Relaxed crystal structures

LiBiSe2 (Fdd2), relaxed in r2SCAN+rVV10:
{"group": "Fdd2", "cell": {"a": 8.158, "b": 11.564, "c": 8.187}, "sites": [["Bi", "8a", 0, 0, 0.0065], ["Li", "8a", 0, 0, 0.5009], ["Se", "16b", 0.0002, 0.2532, -0.0071]]}

AgBiSe2 (I41/amd), relaxed in r2SCAN+rVV10:
{"group": "I4_1/amd", "origin": 1, "cell": {"a": 5.793, "c": 11.705}, "sites": [["Bi", "4a", 0, 0, 0], ["Ag", "4b", 0, 0, 0.5], ["Se", "8e", 0, 0, 0.2512]]}

Bi2MgSe4 (I-4m2), relaxed in r2SCAN+rVV10:
{"group": "I-4m2", "cell": {"a": 5.778, "c": 11.246}, "sites": [["Bi", "2a", 0, 0, 0], ["Mg", "2b", 0, 0, 0.5], ["Bi", "2c", 0, 0.5, 0.25], ["Se", "4e", 0, 0, 0.26], ["Se", "4f", 0, 0.5, 0.5085]]}

CaBi2Se4 (I-4m2), relaxed in r2SCAN+rVV10:
{"group": "I-4m2", "cell": {"a": 5.866, "c": 11.688}, "sites": [["Bi", "2a", 0, 0, 0], ["Ca", "2b", 0, 0, 0.5], ["Bi", "2c", 0, 0.5, 0.25], ["Se", "4e", 0, 0, 0.2476], ["Se", "4f", 0, 0.5, 0.5014]]}

LiBiSe2 (P4/mmm), relaxed in r2SCAN+rVV10:
{"group": "P4/mmm", "cell": {"a": 4.132, "c": 5.648}, "sites": [["Bi", "1a", 0, 0, 0], ["Li", "1d", 0.5, 0.5, 0.5], ["Se", "1c", 0.5, 0.5, 0], ["Se", "1b", 0, 0, 0.5]]}
